Relaxed point defects in TiCu4Se4 (I-42m)

Each is one defect in a periodic cell, named by the atoms that it adds and removes. Nearby atoms may have rearranged, and its site needn't be the most stable one. Unless it was free, the lattice is the bulk crystal's, which may come from another functional.

As in place of one Se atom (AsCu24Se23Ti6, charge -1), relaxed in r2SCAN:
54
Lattice="2.8119 -8.4357 -5.6089 2.8119 8.4357 -5.6089 8.4357 -2.8119 5.6089" pbc="T T T"
Cu 5.646 0.011 -8.491
Se 4.211 -4.225 -7.003
Se 7.026 -1.408 -7.006
Se 4.219 1.399 -7.008
Ti 2.841 -8.409 -5.586
Cu 2.851 -5.66 -5.58
Ti 2.813 -2.825 -5.608
Cu 5.636 -2.833 -5.61
Ti 8.438 -2.812 -5.605
Cu 11.26 -2.828 -5.637
Cu 8.45 -0.004 -5.62
Ti 2.813 2.811 -5.609
Cu 5.626 2.814 -5.613
As 4.225 -7.027 -4.2
Se 7.048 -4.219 -4.195
Se 12.639 -4.239 -4.222
Se 4.226 -1.411 -4.214
Se 9.857 -1.41 -4.214
Se 7.041 1.404 -4.213
Se 4.212 4.231 -4.215
Cu 8.445 -8.432 -2.831
Cu 5.53 -5.7 -2.803
Cu 11.256 -5.625 -2.777
Cu 2.816 -2.803 -2.831
Cu 8.448 -2.805 -2.833
Cu 5.618 0 -2.773
Cu 11.248 -0.009 -2.772
Cu 2.817 2.824 -2.832
Cu 8.441 2.818 -2.837
Cu 5.614 5.628 -2.773
Se 9.838 -9.84 -1.42
Se 7.025 -7.018 -1.404
Se 4.224 -4.217 -1.396
Se 9.841 -4.229 -1.399
Se 1.412 -1.417 -1.412
Se 7.021 -1.412 -1.401
Se 4.211 1.398 -1.403
Se 9.835 1.39 -1.411
Se 7.018 4.215 -1.412
Ti 5.634 -5.615 -0.004
Cu 8.445 -5.644 0.01
Cu 5.62 -2.811 0.008
Cu 11.249 -2.817 -0.006
Cu 2.784 0.031 0.032
Ti 5.614 -0.002 0.001
Cu 8.434 -0.01 -0.006
Cu 5.616 2.813 -0.017
Cu 11.233 2.817 -0.035
Se 9.861 -7.043 1.402
Se 7.039 -4.215 1.403
Se 4.218 -1.398 1.399
Se 9.85 -1.404 1.402
Se 7.023 1.41 1.39
Cu 8.433 -2.825 2.846

As in place of one Se atom (AsCu24Se23Ti6, charge +1), relaxed in r2SCAN:
54
Lattice="2.8119 -8.4357 -5.6089 2.8119 8.4357 -5.6089 8.4357 -2.8119 5.6089" pbc="T T T"
Cu 5.642 0.036 -8.493
Se 4.224 -4.181 -7.032
Se 7.024 -1.39 -7.022
Se 4.226 1.409 -7.017
Cu 2.883 -5.61 -5.642
Cu 8.458 -5.598 -5.608
Ti 2.848 -2.786 -5.602
Cu 5.659 -2.808 -5.596
Ti 8.438 -2.799 -5.611
Cu 11.23 -2.819 -5.633
Cu 2.83 0.02 -5.603
Cu 8.443 0.003 -5.633
Ti 2.827 2.819 -5.611
Cu 5.639 2.812 -5.624
As 4.214 -7.041 -4.21
Se 7.053 -4.211 -4.191
Se 12.641 -4.232 -4.226
Se 4.237 -1.397 -4.194
Se 9.847 -1.395 -4.213
Se 7.052 1.417 -4.214
Se 4.235 4.234 -4.221
Cu 8.455 -8.451 -2.828
Cu 5.515 -5.745 -2.814
Cu 11.247 -5.6 -2.775
Cu 2.814 -2.788 -2.818
Cu 8.447 -2.792 -2.827
Cu 5.648 0.005 -2.783
Cu 11.262 -0.001 -2.783
Cu 8.446 2.821 -2.832
Cu 2.826 2.856 -2.833
Cu 5.616 5.637 -2.777
Se 9.853 -9.84 -1.408
Se 7.028 -7.01 -1.413
Se 4.248 -4.226 -1.414
Se 9.851 -4.215 -1.392
Se 1.399 -1.401 -1.414
Se 7.033 -1.388 -1.389
Se 4.255 1.427 -1.438
Se 9.858 1.398 -1.427
Se 7.023 4.232 -1.426
Cu 2.811 0.071 -0.055
Ti 5.639 -5.614 0.008
Cu 8.465 -5.646 0
Cu 5.616 -2.792 -0.005
Ti 5.642 0.037 -0.004
Cu 8.463 0.015 0.003
Cu 11.24 2.798 -0.027
Ti 11.235 5.612 0.005
Se 9.906 -7.054 1.403
Se 7.041 -4.211 1.401
Se 4.193 -1.35 1.38
Se 9.867 -1.384 1.414
Se 7.038 1.417 1.412
Cu 8.449 -2.794 2.824

As in place of one Se atom (AsCu48Se47Ti12, atomic moments summing to 0.8 μB), relaxed in r2SCAN:
108
Lattice="-8.4357 -8.4357 -5.6089 8.4357 -8.4357 -5.6089 5.6238 -5.6238 11.2177" pbc="T T T"
As 1.406 -15.469 -9.835
Cu 0.041 -16.854 -8.507
Cu 2.721 -14.162 -8.434
Cu -2.801 -14.058 -8.384
Se 1.415 -12.675 -7.022
Cu 2.807 -16.881 -5.61
Cu -0.011 -14.059 -5.613
Ti 2.818 -14.058 -5.604
Cu 5.617 -14.057 -5.613
Cu 2.797 -11.264 -5.614
Cu -2.828 -11.249 -5.609
Cu 5.605 -8.458 -5.614
Cu -0.002 -8.43 -5.603
Ti 2.807 -8.443 -5.611
Ti 8.422 -8.446 -5.607
Se 4.21 -18.28 -4.197
Se 1.402 -15.467 -4.217
Se -1.422 -12.659 -4.204
Se 4.21 -12.661 -4.192
Se 1.399 -9.852 -4.219
Se 7.012 -9.859 -4.213
Se -4.25 -9.811 -4.234
Se -1.407 -7.037 -4.187
Se 4.207 -7.047 -4.198
Cu 0.006 -16.866 -2.778
Cu 5.637 -16.846 -2.773
Cu 2.787 -14.082 -2.83
Cu -5.609 -11.225 -2.771
Cu 0.006 -11.24 -2.773
Cu 5.637 -11.232 -2.772
Cu -2.838 -8.457 -2.831
Cu 2.784 -8.459 -2.834
Cu 0.015 -5.609 -2.771
Se -1.394 -15.464 -1.404
Se 4.213 -15.481 -1.392
Se 1.402 -12.654 -1.403
Se 7.022 -12.659 -1.4
Se -4.212 -12.641 -1.41
Se -1.405 -9.844 -1.405
Se 4.215 -9.848 -1.4
Se 9.835 -9.846 -1.399
Se -4.23 -7.021 -1.408
Se 1.411 -7.025 -1.401
Se 7.031 -7.041 -1.407
Se -1.403 -4.225 -1.405
Se 4.225 -4.224 -1.415
Cu 5.691 -19.698 -0.048
Cu 2.807 -16.9 0.003
Ti 5.639 -16.874 0.001
Cu 8.455 -16.838 0.025
Cu 0.005 -14.065 0.007
Cu 5.616 -14.07 0.003
Ti 5.618 -11.257 -0.002
Cu 8.429 -11.252 0.001
Ti -5.622 -11.245 -0.004
Cu -2.814 -11.24 0.005
Ti 0.002 -11.247 -0.003
Cu 2.805 -11.247 0
Cu 0 -8.439 -0.002
Cu 5.62 -8.445 -0.001
Ti 0.006 -5.625 -0.003
Cu 2.815 -5.608 0.005
Ti 5.626 -5.633 -0.01
Cu -0.017 -2.829 -0.001
Se 4.252 -18.318 1.378
Se 1.407 -15.491 1.41
Se 7.015 -15.469 1.425
Se -1.402 -12.653 1.394
Se 4.209 -12.662 1.392
Se 9.842 -12.656 1.391
Se 7.017 -9.856 1.41
Se 1.403 -9.845 1.406
Se -1.408 -7.03 1.386
Se 4.215 -7.034 1.388
Se 1.398 -4.223 1.413
Cu 5.591 -16.897 2.779
Cu 2.821 -14.064 2.833
Cu -2.793 -14.032 2.835
Cu 8.448 -14.041 2.836
Cu -0.015 -11.26 2.773
Cu 5.593 -11.269 2.776
Cu 11.24 -11.278 2.776
Cu 2.822 -8.424 2.839
Cu -0.023 -5.642 2.774
Cu 5.6 -5.645 2.771
Se 4.212 -15.468 4.213
Se 9.829 -15.469 4.204
Se 7.029 -12.656 4.208
Se 12.642 -12.664 4.198
Se 1.443 -12.631 4.193
Se 9.833 -9.85 4.2
Se -1.381 -9.805 4.193
Se 4.229 -9.826 4.21
Se 1.419 -7.019 4.208
Cu -0.007 -14 5.551
Ti 2.82 -14.046 5.61
Cu 8.433 -11.259 5.613
Cu 2.836 -11.223 5.631
Ti 2.823 -8.425 5.614
Cu 5.631 -8.411 5.618
Ti 8.44 -8.445 5.603
Cu 2.824 -5.616 5.611
Se 1.416 -9.829 7.021
Se 7.027 -9.845 6.997
Se 4.219 -7.023 7.021
Cu 2.807 -8.432 8.393
Cu 8.395 -8.442 8.389
Se 7.015 -7.038 9.804
